Relaxed structures from a DFT study of a free-standing 0.6 nm diameter [2-1-10] nanowire of WC (P-6m2); 8 atoms per repeat

They can include metastable forms, forms that only their symmetry keeps from distorting, and reference structures, such as a clean host or a free molecule. Many lattices were held, and may come from another functional.

A wire (4 C and 4 W atoms), relaxed in PBEsol:
8
Lattice="2.9164 0 0 0 16.8 0 0 -8.4 14.5492" pbc="T F F"
W 1.458 2.709 6.091
W 1.458 5.691 6.091
C 0 1.558 6.671
C 0 6.842 6.671
C 0 4.2 6.825
W 0 2.865 8.4
W 0 5.535 8.4
C 1.458 4.2 9.046

A wire (4 C and 4 W atoms), relaxed in r2SCAN:
8
Lattice="2.9164 0 0 0 16.8 0 0 -8.4 14.5492" pbc="T F F"
W 1.458 2.692 6.089
W 1.458 5.708 6.089
C 0 1.547 6.663
C 0 6.853 6.663
C 0 4.2 6.818
W 0 2.867 8.407
W 0 5.533 8.406
C 1.458 4.2 9.062
